Relaxed surfaces of ThUAl6 (P-6m2)

Miller indices refer to the conventional cell with roughly a = 6.4 Å, c = 4.6 Å. A slab's termination, or an adsorbate's site, needn't be the most stable one. Unless it was free, the lattice is the bulk crystal's, which may come from another functional.

A (0001) slab (12 Al, 2 Th and 2 U atoms, net moment 0.5 μB), relaxed in RPBE with the first 8 atoms held:
16
Lattice="6.4317 0 0 -3.2158 5.57 0 0 0 22.6016" pbc="T T F"
Al -1.433 2.886 6.565
Al 1.433 2.886 6.565
Al 0 5.368 6.565
Th 0 0 6.671
U 3.216 1.857 8.887
Al 0 2.12 8.887
Al -1.38 4.51 8.887
Al 1.38 4.51 8.887
Th 0 0 11.174
Al -1.419 2.894 11.192
Al 1.419 2.894 11.192
Al 0 5.352 11.192
U 3.216 1.857 13.397
Al 0 2.073 13.544
Al -1.42 4.533 13.544
Al 1.42 4.533 13.544

A (0001) slab with H added as an adsorbate (12 Al, 1 H, 2 Th and 2 U atoms, net moment 0.8 μB), relaxed in RPBE with the first 8 atoms held:
17
Lattice="6.4317 0 0 -3.2158 5.57 0 0 0 22.6016" pbc="T T F"
Al -1.433 2.886 6.565
Al 1.433 2.886 6.565
Al 0 5.368 6.565
Th 0 0 6.671
U 3.216 1.857 8.887
Al 0 2.12 8.887
Al -1.38 4.51 8.887
Al 1.38 4.51 8.887
Al -1.409 2.891 11.238
Al 1.418 2.856 11.189
Al -0.007 5.371 11.158
Th 3.191 5.541 11.165
U 3.232 1.888 13.463
Al 0.059 1.997 13.507
Al 1.306 4.52 13.502
Al -1.485 4.52 13.587
H 4.146 3.495 14.757

A (0001) slab with H added as an adsorbate (12 Al, 1 H, 2 Th and 2 U atoms, net moment 0.5 μB), relaxed in RPBE with the first 8 atoms held:
17
Lattice="6.4317 0 0 -3.2158 5.57 0 0 0 22.6016" pbc="T T F"
Al 0 2.075 6.53
Al -1.419 4.532 6.53
Al 1.419 4.532 6.53
U 3.216 1.857 6.679
Th 0 0 8.887
Al -1.424 2.891 8.887
Al 1.424 2.891 8.887
Al 0 5.358 8.887
U 3.256 1.895 11.171
Al 0.024 2.101 11.164
Al 1.382 4.505 11.249
Al -1.372 4.557 11.18
Al -1.292 2.904 13.465
Al -0.073 5.498 13.461
Th 3.197 5.514 13.483
Al 1.528 2.798 13.582
H 2.158 3.879 14.784
